Relaxed structures: CaIn on amorphous Al2O3

The learned potential PET-MAD made the oxide and the electrode by melting and quenching. DFT then relaxed the atoms toward forces of 0.1 eV/Å.

A periodic stack of oxide and electrode (Al58Ca18In17O87), relaxed in r2SCAN:
180
Lattice="10.5 0 0 0 10.5 0 0 0 26.5429" pbc="T T T"
Al 2.454 6.355 0.012
O 8.899 2.596 0.089
O 6.477 6.776 0.421
O 0.819 6.857 0.368
O 4.404 10.363 0.431
Al 1.6 3.151 0.503
O 9.081 5.903 0.462
O 8.848 8.484 0.488
Al 8.434 10.3 0.546
O 3.38 2.67 0.677
Al 4.734 1.491 0.757
O 0.153 4.081 1.093
O 1.777 9.635 1.141
Al 5.169 5.85 1.156
Al 7.415 7.921 1.347
O 0.925 1.641 1.472
O 3.554 6.452 1.505
O 6.968 9.565 1.579
Al 10.476 5.758 1.694
Al 9.275 2.553 1.879
O 8.6 0.855 1.995
O 5.857 1.597 2.118
O 7.884 3.631 2.485
O 5.853 5.162 2.583
Al 6.985 0.287 2.843
O 1.199 6.308 2.913
Al 1.998 9.643 2.866
O 7.429 7.2 2.962
Al 7.726 5.335 3.127
Al 2.877 6.636 3.102
Al 6.498 2.793 3.247
Al 0.998 1.456 3.269
O 9.462 5.694 3.276
O 10.231 2.697 3.428
O 2.703 0.662 3.472
O 0.406 10.21 3.564
O 2.781 8.3 3.75
O 3.418 5.335 4.141
O 6.174 9.637 4.144
O 7.267 1.491 4.238
O 5.192 3.341 4.301
Al 5.243 5.142 4.272
Al 0.192 6.319 4.401
Al 6.685 7.943 4.364
O 7.14 4.984 4.802
O 5.33 6.885 4.803
O 1.441 2.132 5.089
Al 0.096 3.263 5.064
O 0.513 7.872 5.239
Al 0.109 9.652 5.218
Al 2.659 0.91 5.26
O 0.87 4.899 5.367
Al 2.469 8.372 5.594
Al 5.397 10.245 5.667
O 4.321 1.188 5.815
Al 2.67 5.09 5.765
Al 7.895 1.501 5.906
O 7.59 7.987 5.889
O 1.777 9.989 5.893
Al 4.991 2.854 5.987
O 9.096 2.958 5.955
O 9.232 10.431 6.022
O 4.262 8.96 6.126
Al 7.816 4.206 6.261
O 2.947 6.792 6.331
Al 4.695 7.271 6.443
O 3.982 4.191 6.538
O 6.671 2.852 6.569
O 6.807 0.149 6.686
Al 8.066 9.405 6.904
O 8.457 5.463 7.298
Al 7.509 6.929 7.417
O 5.802 6.534 7.537
O 8.162 8.341 8.306
Ca 4.66 4.99 8.839
Ca 10.057 4.915 8.937
In 2.247 2.934 9.788
Ca 5.032 0.843 9.923
In 7.248 3.621 10.365
In 4.149 8.033 10.38
Ca 8.229 8.549 10.621
In 2.233 5.72 10.839
Ca 9.898 1.975 11.036
In 6.278 6.238 11.834
In 9.047 5.199 12.067
In 7.191 1.109 12.348
Ca 4.617 3.569 12.273
In 0.423 7.541 12.332
In 5.662 9.238 12.624
Ca 2.385 10.35 12.746
Ca 1.167 4.206 13.591
Ca 3.659 6.956 13.568
Ca 9.324 9.792 14.111
Ca 8.521 2.864 14.729
In 6.15 5.235 14.73
In 8.921 6.346 14.839
Ca 5.17 1.226 14.944
In 1.136 7.097 15.408
In 3.611 4.051 15.516
In 1.48 1.59 15.694
Ca 6.515 8.421 15.745
In 3.042 9.459 15.987
In 7.613 0.595 17.145
Ca 3.776 6.649 17.414
Ca 1.129 4.501 17.501
Ca 0.033 9.324 17.695
Ca 6.402 3.713 17.75
In 10.283 1.893 18.65
Ca 4.593 0.743 18.658
O 5.054 5.523 19.01
O 2.235 5.988 19.137
O 10.119 7.767 19.326
O 5.392 2.646 19.374
O 7.877 4.708 19.451
Al 8.035 0.813 19.821
Al 6.564 5.738 19.913
O 7.059 7.439 19.885
Al 3.626 5.31 20.129
Al 0.898 6.764 20.077
Al 9.401 4.128 20.195
Al 8.718 8.086 20.314
O 7.913 9.678 20.633
O 0.121 5.356 20.843
Al 6.305 8.858 20.81
O 5.016 10.047 20.768
Al 5.921 3.047 20.942
O 3.213 3.954 21.103
O 7.429 1.975 21.184
O 4.017 6.614 21.281
O 1.406 7.772 21.438
O 6.073 4.86 21.462
O 9.232 3.812 22.023
O 9.053 7.565 21.983
O 4.886 2.19 22.118
Al 4.465 0.413 22.169
O 6.271 7.911 22.293
Al 2.994 2.892 22.465
Al 5.478 6.253 22.52
Al 2.739 7.04 22.47
O 2.774 0.887 22.56
Al 8.355 2.433 22.638
Al 0.242 4.755 22.646
O 1.304 3.297 22.912
Al 0.119 7.696 22.88
O 1.184 6.231 23.26
O 3.19 8.709 23.255
Al 7.835 7.705 23.364
O 0.396 9.464 23.364
Al 2.071 10.061 23.537
O 9.609 1.492 23.576
O 4.117 6.378 23.689
O 5.293 0.385 23.758
O 7.983 9.509 23.824
O 7.097 2.503 23.881
O 6.867 6.221 23.881
Al 5.339 2.183 23.952
O 3.848 3.178 24.096
Al 0.314 2.69 24.231
Al 9.533 10.3 24.196
O 9.467 7.426 24.414
O 10.047 4.242 24.547
Al 4.276 7.926 24.467
Al 6.5 10.013 24.714
O 5.757 8.518 25.032
O 2.144 10.314 25.28
Al 6.544 5.684 25.497
O 1.145 2.146 25.63
Al 7.331 2.452 25.727
Al 3.894 3.707 25.789
O 7.475 4.277 25.768
O 7.329 0.577 25.866
O 5.473 2.384 25.859
O 3.202 7.801 25.863
O 9.92 10.46 25.94
Al 9.234 4.311 26.14
O 4.957 5.079 26.127
Al 9.781 7.307 26.122
O 2.369 4.646 26.173
Al 0.987 0.537 26.534
Al 3.076 9.445 26.51

A periodic stack of oxide and electrode (Al58Ca18In17O87), relaxed in r2SCAN:
180
Lattice="10.5 0 0 0 10.5 0 0 0 25.7839" pbc="T T T"
O 4.764 0.962 0.058
O 2.171 1.734 0.248
O 7.009 2.6 0.292
O 1.953 9.822 0.264
O 6.579 7.624 0.509
Al 1.902 7.982 0.593
Al 8.1 1.284 0.774
Al 0.108 10.048 0.809
O 3.825 7.999 0.86
O 4.948 3.758 1.128
O 0.017 3.2 1.228
Al 6.746 4.26 1.194
Al 1.145 4.681 1.291
O 1.921 6.419 1.445
O 0.317 8.374 1.554
Al 2.454 0.697 1.706
O 10.134 5.426 2.063
O 0.754 0.515 2.244
O 8.54 0.782 2.329
O 6.435 5.703 2.335
Al 6.97 7.356 2.268
Al 9.47 3.822 2.493
Al 3.935 3.487 2.556
O 7.73 3.724 2.57
O 2.424 4.378 2.592
Al 10.239 7.098 2.637
Al 4.212 8.38 2.55
O 3.473 1.807 2.827
O 3.392 9.885 2.876
O 5.915 8.584 3.049
Al 2.386 6.07 3.101
O 8.54 7.442 3.118
Al 9.922 0.997 3.36
O 3.829 6.928 3.6
O 9.848 2.775 3.873
O 4.956 4.017 3.934
Al 6.809 4.683 3.924
O 0.986 6.758 3.936
Al 3.89 0.63 4.084
O 5.666 0.58 4.664
O 8.733 5.216 4.704
Al 6.148 9.347 4.703
O 9.886 10.484 4.712
O 6.503 6.301 4.886
Al 8.241 6.988 4.938
Al 4.817 6.785 5.146
O 7.201 3.302 5.227
O 2.375 3.439 5.186
Al 8.994 3.543 5.242
Al 3.986 3.911 5.441
O 7.627 8.781 5.365
O 4.749 8.544 5.524
O 3.128 0.388 5.663
Al 0.824 6.889 5.712
Al 6.357 1.857 5.827
O 9.731 7.645 5.799
Al 9.257 9.415 5.856
O 4.267 5.488 6.227
O 2.127 7.93 6.305
O 4.804 2.612 6.423
Al 1.221 3.619 6.502
Al 3.305 9.237 6.497
O 9.985 2.896 6.578
O 1.062 5.39 6.592
O 7.479 1.334 7.057
Al 3.411 1.511 7.149
O 9.618 10.199 7.387
Al 9.244 1.458 7.588
O 2.21 2.723 7.683
Ca 5.965 4.618 7.819
Ca 2.724 6.362 7.949
In 3.67 10.046 9.041
Ca 0.351 9.395 9.068
Ca 6.773 0.417 9.152
In 5.919 7.738 9.286
Ca 2.239 2.725 9.921
In 9.487 1.614 10.443
Ca 8.632 6.023 10.505
In 4.543 5.555 10.608
In 1.3 5.846 10.719
In 6.297 3.21 10.769
In 4.345 0.982 11.618
Ca 3.157 8.285 11.623
In 9.425 9.131 11.84
In 10.473 3.715 12.263
Ca 1.189 0.784 13.085
Ca 7.594 1.317 13.146
Ca 6.717 7.824 13.165
In 7.756 4.651 13.319
Ca 4.224 3.944 13.483
Ca 0.274 6.557 13.758
In 4.495 10.078 14.101
In 3.897 7.192 14.745
In 9.304 9.607 14.762
In 1.155 3.627 14.967
In 3.081 1.503 15.729
In 6.303 5.606 15.778
Ca 1.728 8.932 16.302
In 8.832 7.362 16.354
Ca 10.461 1.248 16.866
Ca 6.011 9.022 16.903
Ca 9.178 4.461 17.017
Ca 3.337 5.096 17.019
Ca 5.943 2.4 17.16
Al 2.893 0.617 18.341
O 1.372 10.064 18.313
O 6.675 0.305 18.498
O 7.351 8.323 18.634
O 4.388 1.757 18.823
O 9.93 3.439 18.947
O 9.373 0.71 19.008
O 4.366 4.348 19.029
Al 8.468 2.374 19.085
Al 8.064 9.853 19.236
O 1.97 1.988 19.259
O 4.088 9.851 19.376
Al 5.381 0.577 19.645
Al 0.211 10.13 19.598
Al 3.451 2.976 19.703
O 5.151 7.071 19.741
Al 7.002 7.075 19.749
Al 0.829 3.18 19.899
O 9.573 8.867 19.988
O 6.961 5.269 20.149
O 2.078 4.379 20.201
Al 5.168 5.351 20.155
Al 4.05 8.355 20.319
O 8.017 2.589 20.915
O 2.467 8.06 20.905
O 7.689 10.129 20.986
O 5.686 1.314 21.189
O 0.819 10.469 21.264
Al 7.866 4.315 21.376
O 7.498 7.518 21.378
O 3.667 2.89 21.525
O 0.407 2.75 21.584
Al 8.802 8.754 21.633
Al 2.94 4.498 21.721
Al 7.407 1.12 21.922
O 4.519 5.342 21.853
O 4.968 8.777 21.852
Al 1.39 8.881 21.948
O 9.317 4.926 22.173
Al 0.195 1.202 22.396
O 10.347 8.191 22.483
Al 4.814 1.998 22.648
Al 0.218 4.074 22.74
Al 6.461 8.169 22.677
O 9.046 0.803 22.894
O 7.015 4.449 22.947
O 1.779 4.949 22.945
Al 3.951 9.542 23.066
O 3.762 0.759 23.394
O 7.886 8.988 23.354
O 2.268 9.337 23.411
O 6.365 1.146 23.457
Al 5.366 5.084 23.491
O 1.077 1.478 23.864
O 6.212 6.814 23.851
O 4.85 3.365 23.985
Al 8.518 4.693 24.004
O 9.906 3.577 24.248
Al 10.339 7.689 24.181
O 9.09 6.467 24.402
O 5.096 9.057 24.369
Al 8.772 10.285 24.373
Al 2.386 0.558 24.64
Al 2.315 5.6 24.559
O 4.056 6.028 24.597
Al 5.895 0.116 24.848
O 1.407 7.13 24.81
Al 7.525 6.781 25.1
O 9.961 9.155 25.055
Al 4.937 7.498 25.33
Al 0.536 2.51 25.421
O 1.674 4.288 25.466
O 7.41 5.059 25.5
Al 5.242 2.609 25.591
O 7.456 10.424 25.583
O 9.724 1.024 25.691

A periodic stack of oxide and electrode (Al58Ca18In17O87), relaxed in r2SCAN:
180
Lattice="10.5 0 0 0 10.5 0 0 0 27.0055" pbc="T T T"
O 8.873 8.398 0.115
O 6.79 0.149 0.309
O 1.271 1.153 0.435
O 8.906 2.191 0.606
O 6.256 7.523 0.581
Al 7.061 5.986 0.783
Al 7.238 8.955 0.764
Al 9.987 7.23 0.895
Al 2.918 1.347 1.187
Al 4.06 6.23 1.238
Al 10.464 1.917 1.402
O 5.538 5.087 1.351
Al 2.464 8.83 1.504
Al 7.764 1.051 1.673
O 8.544 6.456 1.829
O 1.01 7.783 1.784
O 3.651 2.757 1.939
O 6.582 2.26 2.153
Al 5.347 3.442 2.251
O 2.812 5.365 2.271
O 3.771 7.804 2.26
O 2.686 10.436 2.313
O 0.845 3.047 2.449
O 7.574 9.649 2.383
O 9.514 0.865 2.501
Al 1.644 6.502 2.986
Al 2.83 3.665 3.236
O 0.14 5.67 3.219
Al 8.964 6.09 3.487
O 4.66 4.076 3.788
Al 0.102 3.876 3.88
Al 7.564 9.073 4.019
Al 2.54 0.252 4.066
Al 4.108 7.958 4.081
Al 9.836 0.722 4.189
O 3.081 1.867 4.439
O 8.845 4.551 4.399
O 2.204 7.416 4.397
O 6.02 8.301 4.403
O 8.602 7.54 4.475
O 1.764 4.267 4.568
O 0.868 10.356 4.698
O 10.277 2.31 4.815
O 3.705 9.604 4.761
O 8.285 0.072 4.911
Al 4.952 4.867 5.317
O 4.473 6.592 5.27
O 5.983 2.012 5.56
Al 4.272 2.089 5.761
Al 8.112 4.434 6.038
O 6.543 5.332 5.966
Al 5.973 7.369 5.963
Al 1.713 7.423 6.111
Al 7.396 1.245 6.156
Al 8.989 7.29 6.239
O 3.871 3.807 6.311
Al 2.153 4.325 6.282
O 0.015 8.131 6.362
Al 0.674 9.81 6.434
Al 10.236 2.301 6.596
O 8.454 2.733 6.622
Al 3.838 9.716 6.567
O 1.877 5.931 6.943
O 7.459 7.828 6.945
O 2.233 9.009 6.857
O 3.897 0.891 7.032
O 9.058 5.665 6.979
O 5.157 8.665 7.015
O 0.893 3.455 7.127
O 10.345 0.636 7.185
O 7.278 0.221 7.572
Al 6.597 9.152 8.079
Ca 0.476 5.143 8.605
Ca 7.636 6.293 8.95
Ca 9.002 0.506 9.189
Ca 4.485 1.542 9.19
In 6.542 3.841 10.496
In 1.612 2.081 10.695
In 9.573 7.536 11.291
Ca 6.329 8.748 11.252
Ca 2.145 8.898 11.333
Ca 3.598 4.787 11.519
In 7.081 1.253 11.814
Ca 9.548 4.012 11.768
Ca 10.133 0.396 12.692
Ca 3.939 1.163 13.107
In 1.417 6.293 13.432
In 6.106 3.483 13.473
In 1.444 3.052 13.642
In 4.212 8.14 13.718
Ca 7.461 6.322 13.879
In 8.657 2.469 14.545
Ca 7.038 10.05 14.528
In 1.862 9.836 14.616
In 9.915 8.184 14.654
Ca 3.938 4.789 15.29
Ca 0.181 4.635 16.017
In 2.406 2.046 16.148
In 5.559 1.985 16.223
In 2.161 7.293 16.173
In 5.538 7.473 16.291
In 7.351 4.314 16.493
Ca 9.969 0.717 16.795
Ca 3.578 9.939 17.522
In 6.763 9.873 17.592
Ca 8.616 7.15 17.671
Ca 5.286 5.521 18.701
O 9.433 1.228 18.92
Al 8.71 10.171 19.6
O 9.657 6.45 19.754
O 2.817 9.572 19.798
Al 8.513 2.323 19.913
O 10.446 9.462 19.888
O 7.014 6.215 20.039
O 7.245 3.619 20.087
O 3.753 6.498 20.209
O 5.033 1.429 20.323
O 1.688 1.76 20.446
Al 8.507 5.183 20.427
Al 1.365 10.376 20.419
Al 3.754 8.257 20.524
O 5.473 8.829 20.486
O 7.68 0.862 20.643
O 9.662 3.551 20.581
O 4.054 3.709 20.656
Al 9.941 7.925 20.685
Al 6.077 0.044 20.814
Al 3.417 1.977 20.817
Al 5.79 2.998 20.812
O 8.309 8.67 20.846
Al 6.825 7.732 20.863
Al 0.728 3.133 21.263
Al 3.262 5.212 21.311
O 1.488 4.806 21.559
O 0.518 7.545 22.126
O 8.885 5.7 22.194
O 1.298 10.13 22.178
O 3.379 8.089 22.264
O 3.415 1.439 22.517
O 5.9 2.877 22.548
Al 0.209 5.832 22.503
O 6.415 7.381 22.586
O 5.798 10.494 22.567
O 0.787 2.499 22.925
O 4.229 5.453 22.851
Al 4.677 7.178 23.142
Al 1.803 8.571 23.103
Al 1.892 0.902 23.298
Al 5.017 1.49 23.389
Al 7.686 6.363 23.429
Al 5.365 4.205 23.652
O 0.441 5.222 24.143
O 6.652 5.2 24.133
Al 6.021 9.566 24.108
O 4.358 2.995 24.44
O 2.404 9.835 24.362
Al 0.688 3.369 24.534
O 2.107 7.309 24.505
O 8.879 6.925 24.645
O 4.795 8.238 24.573
O 7.567 9.255 24.696
O 5.303 0.497 24.86
O 1.741 1.671 24.983
O 9.612 3.583 25.345
Al 9.036 8.685 25.33
O 10.456 9.678 25.334
Al 9.5 5.444 25.506
Al 3.243 8.291 25.508
Al 3.139 2.689 25.616
O 2.072 4.111 25.634
Al 1.804 5.932 25.667
Al 1.396 10.477 25.877
O 6.657 2.662 26.009
Al 5.763 1.255 26.366
Al 8.195 3.254 26.398
O 0.227 6.204 26.61
O 8.093 5.051 26.674
O 3.234 6.67 26.672
O 3.962 1.583 26.77
O 2.57 9.334 26.826

A periodic stack of oxide and electrode (Al58Ca18In17O87), relaxed in r2SCAN:
180
Lattice="10.5 0 0 0 10.5 0 0 0 25.6686" pbc="T T T"
O 8.301 0.22 0.11
O 5.354 3.027 0.246
Al 5.106 4.935 0.228
Al 7.727 6.752 0.193
O 4.72 0.421 0.844
O 3.357 5.143 0.79
O 3.934 8.238 0.892
Al 6.904 3.056 1.082
Al 2.228 7.297 1.068
Al 3.071 9.914 1.104
Al 0.937 1.822 1.155
O 0.733 5.956 1.273
O 7.187 7.641 1.612
O 1.681 3.304 1.675
O 6.416 4.685 1.652
O 2.348 0.911 1.806
Al 5.416 7.947 1.849
O 1.66 8.92 1.766
Al 8.501 0.517 1.853
O 7.038 1.591 2.091
O 10.065 1.347 2.158
Al 5.544 0.643 2.41
Al 2.238 4.909 2.356
O 2.67 6.641 2.704
Al 10.202 5.955 2.845
O 5.507 9.42 2.848
Al 2.897 2.27 2.922
O 8.355 9.685 2.858
O 8.417 5.941 3.08
Al 8.375 7.968 3.091
O 3.507 3.939 3.227
Al 6.653 5.53 3.226
O 5.243 6.726 3.152
O 10.164 7.681 3.246
Al 0.995 8.816 3.448
O 4.497 1.518 3.501
O 0.86 5.058 3.822
Al 10.495 1.294 3.89
Al 3.628 7.108 4.144
O 1.618 1.992 4.16
O 2.337 8.425 4.525
Al 6.042 9.045 4.52
O 0.246 10.105 4.48
O 9.006 1.724 4.589
O 6.083 4.571 4.641
O 7.398 7.933 4.623
Al 4.312 4.307 4.753
O 6.269 0.185 5.045
O 3.261 5.679 5.217
O 4.656 8.286 5.264
Al 4.948 1.469 5.352
Al 1.488 5.21 5.505
Al 7.722 1.143 5.564
O 3.875 2.897 5.696
O 3.425 0.477 5.85
Al 2.264 2.04 5.849
Al 3.25 9.221 5.829
O 6.499 2.352 6.047
Al 7.163 4.076 6.239
Al 10.204 10.311 6.206
O 7.903 5.676 6.296
Al 7.773 7.383 6.332
O 1.384 3.636 6.407
O 0.758 1.231 6.605
O 0.87 6.293 6.707
O 8.587 0.243 6.814
O 8.765 3.331 6.919
Al 10.418 2.781 7.254
O 2.773 8.604 7.389
O 0.196 9.121 7.379
Al 1.221 7.675 7.714
Ca 9.034 5.404 8.321
Ca 1.77 0.071 8.51
Ca 7.574 2.018 8.581
Ca 8.728 9.22 8.704
Ca 2.353 4.354 8.771
Ca 4.399 7.971 8.944
In 5.694 4.537 9.066
In 4.377 1.683 9.215
In 0.049 2.48 9.916
In 1.509 7.571 10.463
In 6.164 10.197 10.472
In 6.761 6.96 10.737
In 8.028 4.094 11.115
In 3.862 5.634 11.55
In 8.735 0.895 11.774
Ca 1.457 0.034 11.93
Ca 5.273 2.378 12.23
Ca 0.675 3.872 12.559
Ca 9 8.254 12.646
Ca 4.557 8.861 12.956
In 1.446 6.963 13.309
Ca 6.317 5.68 13.727
In 8.259 3.192 13.993
In 2.901 1.447 14.346
In 6.871 0.355 14.377
Ca 10.229 0.902 15.044
Ca 3.158 4.534 15.026
In 1.823 9.064 15.306
In 7.118 8.254 15.55
Ca 9.69 6.042 15.616
In 5.76 2.794 15.723
In 4.284 7.281 15.806
Ca 4.444 10.406 16.603
Ca 6.504 5.952 17.808
O 9.564 5.765 17.897
Ca 8.335 9.75 18.185
O 0.053 0.282 18.433
O 3.084 0.269 18.467
Al 1.535 9.876 18.737
Al 10.396 7.068 18.799
O 8.104 1.411 18.955
O 7.502 4.076 18.985
O 1.378 8.073 18.978
Al 9.142 4.57 19.126
Al 9.797 1.545 19.345
O 10.363 3.242 19.287
O 5.1 2.659 19.371
Al 3.665 1.566 19.46
Al 6.865 2.518 19.489
O 9.088 7.958 19.529
O 6.313 7.237 19.741
O 2.734 3.057 19.814
O 0.897 5.777 19.793
Al 1.302 4.008 20.038
Al 2.252 6.998 20.233
O 3.533 5.634 20.283
Al 4.305 4.005 20.357
O 3.715 8.074 20.408
Al 7.658 8.04 20.565
O 1.724 10.148 20.628
O 9.071 5.271 20.817
Al 4.946 6.747 20.775
O 7.455 9.725 20.78
O 5.85 4.982 20.945
O 4.216 0.659 20.969
O 9.738 0.982 21.069
Al 3.359 9.614 21.117
O 6.815 1.9 21.305
Al 8.039 0.615 21.591
Al 7.488 5.398 21.586
O 0.993 4.233 21.749
Al 0.078 5.794 21.798
Al 0.677 0.342 21.853
O 1.304 7.171 21.905
O 4.454 3.301 22.034
Al 5.181 1.703 22.056
O 7.542 7.12 22.098
O 5.069 6.609 22.625
O 1.39 1.712 22.776
Al 5.223 4.761 22.849
O 3.289 9.017 22.796
Al 0.656 3.304 23.177
O 7.104 4.623 23.17
Al 1.679 8.229 23.345
O 0.808 9.814 23.3
O 8.239 0.413 23.359
O 9.873 5.613 23.414
O 9.473 2.934 23.489
Al 6.437 7.337 23.593
O 4.908 0.965 23.68
O 5.942 9.056 24.025
Al 4.336 9.75 23.997
Al 8.576 4.344 24.22
Al 1.651 0.772 24.288
O 4.256 4.573 24.292
Al 7.643 9.657 24.506
Al 8.986 1.574 24.648
O 1.192 4.328 24.576
O 8.031 7.951 24.599
O 1.487 7.272 24.883
O 2.813 2.23 25.011
O 2.857 10.137 24.991
Al 0.247 5.857 25.085
Al 2.791 4.017 25.172
O 6.138 6.281 25.17
O 0.264 1.354 25.254
Al 4.466 1.684 25.273
O 8.105 2.968 25.475
O 8.958 5.519 25.632

A periodic stack of oxide and electrode (Al58Ca18In17O87), relaxed in r2SCAN:
180
Lattice="10.5 0 0 0 10.5 0 0 0 25.307" pbc="T T T"
O 7.668 8.551 0.068
Al 9.952 3.49 0.38
O 1.985 6.092 0.55
O 7.028 5.782 0.678
Al 0.329 6.504 0.657
O 1.251 3.376 1.135
O 4.298 1.885 1.156
O 9.161 2.038 1.192
O 4.205 4.78 1.208
O 9.885 5.095 1.286
O 6.681 0.363 1.391
O 6.611 3.353 1.369
O 2.628 9.74 1.436
Al 4.866 0.07 1.499
Al 10.045 0.505 1.566
Al 7.475 1.868 1.721
Al 7.289 9.181 1.743
O 0.327 7.899 1.833
Al 4.938 3.319 1.961
Al 2.861 5.673 1.981
O 5.504 8.825 1.998
O 0.969 1.166 2.301
Al 7.013 6.045 2.442
Al 1.89 8.493 2.427
O 8.994 9.793 2.375
O 7.825 7.619 2.622
O 3.142 7.303 2.719
Al 1.391 2.987 2.888
Al 9.595 4.869 3.017
Al 2.421 0.523 3.13
Al 9.473 8.098 3.095
O 4.217 0.329 3.233
Al 4.789 7.8 3.244
O 7.884 4.761 3.314
O 2.175 4.746 3.355
O 5.545 6.204 3.407
O 7.503 1.943 3.453
O 10.334 3.425 3.689
O 5.314 3.548 3.675
O 9.991 6.383 3.691
O 1.614 9.562 3.862
O 2.228 2.014 4.158
Al 7.098 3.523 4.333
Al 4.826 4.868 4.81
O 4.892 8.719 4.777
Al 4.862 0.018 4.868
Al 7.92 1.023 4.908
O 9.837 8.476 4.878
O 9.731 0.712 4.995
Al 10.033 2.487 5.176
Al 2.309 5.29 5.15
Al 0.404 9.838 5.192
O 3.779 6.304 5.268
Al 9.986 6.759 5.398
O 6.35 0.666 5.553
O 8.297 2.744 5.577
O 3.377 3.924 5.635
O 6.32 4.511 5.748
O 3.598 0.645 5.947
Al 2.598 2.319 5.961
O 0.988 6.057 6.007
Al 4.541 7.648 6.159
O 8.761 6 6.32
O 0.758 2.77 6.365
O 1.165 9.914 6.756
Al 7.136 5.716 6.946
O 5.9 6.986 7.01
Ca 6.049 2.506 7.237
O 3.551 8.529 7.285
Al 2.905 10.238 7.397
Ca 10.32 4.646 7.622
Ca 0.283 1.085 8.254
Ca 1.581 7.821 8.267
In 3.086 2.254 8.905
Ca 5.132 7.133 9.213
In 7.634 5.023 9.527
In 7.937 2.006 9.636
In 2.221 5.086 9.809
In 4.855 3.898 10.299
In 2.234 10.185 10.429
In 10.181 3.609 10.633
Ca 5.271 0.835 11.396
In 2.972 7.512 11.489
Ca 10.079 6.659 11.732
Ca 9.73 0.402 11.793
Ca 2.174 2.488 12.056
In 7.19 3.625 12.117
Ca 4.095 5.131 13.225
In 9.927 3.97 13.709
Ca 6.378 8.084 13.708
Ca 2.504 9.649 13.827
In 4.404 2.15 14.438
In 9.384 9.161 14.428
In 1.322 6.593 14.518
In 0.369 1.322 14.759
In 6.841 4.55 14.806
Ca 7.705 1.455 15.044
In 5.1 10.074 15.947
Ca 8.948 6.467 16.02
In 2.693 0.995 16.609
Ca 0.832 3.895 16.675
Ca 3.688 7.45 16.814
Ca 0.113 9.832 17.524
Ca 5.063 3.67 17.698
O 2.729 3.97 18.323
Al 8.587 4.402 18.378
O 4.353 5.856 18.427
O 6.907 4.961 18.584
O 3.706 8.674 18.73
Al 2.048 2.4 18.823
Al 5.221 9.604 18.793
O 7.021 10.29 18.758
O 8.388 2.59 18.926
O 9.395 8.218 18.899
O 6.278 7.88 19.044
O 0.436 3.118 19.141
O 1.552 6.904 19.132
Al 2.754 5.454 19.265
Al 5.884 6.17 19.27
Al 7.777 8.78 19.311
O 0.402 0.521 19.536
Al 7.171 1.413 19.5
O 5.669 2.299 19.697
O 9.624 5.395 19.777
Al 10.354 7.008 19.784
Al 9.771 1.88 19.894
Al 2.803 7.953 19.968
O 2.725 1.718 20.391
O 4.939 10.407 20.468
O 8.449 0.778 20.662
Al 0.168 4.277 20.72
O 3.532 6.533 20.728
Al 1.623 0.38 20.774
O 1.875 4.693 20.811
Al 4.425 1.952 20.914
O 2.035 9.143 20.978
O 6.234 5.939 21.113
O 7.689 8.646 21.105
O 10.105 2.761 21.42
O 4.475 3.832 21.547
O 0.058 7.428 21.603
Al 3.246 5.123 21.779
Al 6.611 7.483 21.886
Al 8.374 10.102 21.959
Al 6.09 4.403 22.086
O 7.408 3.228 22.215
Al 5.22 10.158 22.161
O 0.865 0.246 22.377
O 9.874 4.982 22.432
Al 0.897 8.897 22.394
O 5.113 8.371 22.482
O 4.501 1.25 22.63
O 6.845 0.065 22.747
Al 9.271 3.349 22.904
Al 9.497 6.613 22.874
O 9.516 9.205 22.997
Al 7.239 1.726 23.199
O 7.659 6.928 23.238
O 8.962 1.424 23.349
O 3.284 5.924 23.323
Al 3.831 7.628 23.564
O 2.364 8.718 23.744
Al 0.163 1.002 23.839
O 5.806 4.806 23.851
O 0.34 2.875 24.161
O 3.502 3.354 24.363
Al 4.554 1.769 24.473
O 6.254 2.307 24.481
O 10.055 7.205 24.527
O 1.922 1.041 24.63
O 8.586 3.875 24.565
Al 4.185 5.125 24.682
Al 9.285 8.855 24.704
O 4.922 7.056 24.83
Al 6.72 7.081 24.832
Al 1.97 2.772 24.966
Al 2.705 10.02 24.989
O 4.426 10.449 24.955
Al 6.923 4.083 25.077
O 10.207 10.291 25.235
